Tetragonal Ag2CuSiSe4 from first principles

Ag2CuSiSe4 was derived from Ag2HgSiSe4 (I-42m; itself a constructed crystal) by replacing Hg by Cu.

Method
VASP relaxed the cell in r2SCAN, with PBE PAW potentials (Si, Cu, Se, Ag), a 500 eV cutoff, Gaussian smearing of 0.1 eV. That geometry also served for the hybrid HSE06 (VASP). A copy was also relaxed with PBEsol (ABINIT).

Computing times, on virtual CPUs of a shared AMD EPYC server
Method | k-points | One run
r2SCAN (VASP) | 9×9×9 | not given
r2SCAN (GPAW) | 9×9×9 | 4 min on 8 CPUs
PBEsol (ABINIT) | 9×9×9 | not given
TPSS (VASP) | 9×9×9 | not given
HSE06 (VASP) | 8×8×8 | not given
One run is the wall time to compute the 8-atom cell from scratch, at fixed geometry with those k-points, plus any analysis of its bands, orbitals and charges, which differs between methods. HSE06 (VASP) takes its exact exchange from every second k-point along each axis.

HSE06 tends to make a metal's bands too wide and its moments too large, so a GGA is often nearer to measurement. The density of states is a broadened average over interpolated bands, and can be 20% or more from the value at the Fermi level itself.

Structure
The crystal is tetragonal (I-42m). Its primitive cell in JSON:
{"lattice_angstrom": [[-2.7621, 2.7621, 6.1179], [2.7621, -2.7621, 6.1179], [2.7621, 2.7621, -6.1179]], "species": ["Si", "Se", "Se", "Se", "Se", "Ag", "Ag", "Cu"], "fractional": [[0.5, 0.5, 0.0], [0.1513, 0.6332, 0.0], [0.3668, 0.3668, 0.518], [0.6332, 0.1513, 0.0], [0.8487, 0.8487, 0.482], [0.25, 0.75, 0.5], [0.75, 0.25, 0.5], [0.0, 0.0, 0.0]]}

Properties
Formation energy (eV/atom): r2SCAN gives −0.279
Volume per atom (Å³): r2SCAN gives 23.34, PBEsol gives 22.65
Density of states at E_F (states/eV per atom): r2SCAN gives 0.66, HSE06 gives 0.54, PBEsol gives 0.60

It has no band gap in r2SCAN, and the states at the Fermi level are mainly Se p, Cu d and Ag d. It has none in HSE06 either. Local-orbital PBEsol in the program SIESTA disagrees on the formation energy, giving −0.109 eV/atom. VdW-DF-cx in the program VASP disagrees on the formation energy, giving −0.154 eV/atom.

Stability
At 0 K, local-orbital PBEsol in the program SIESTA finds no imaginary vibration at the zone centre.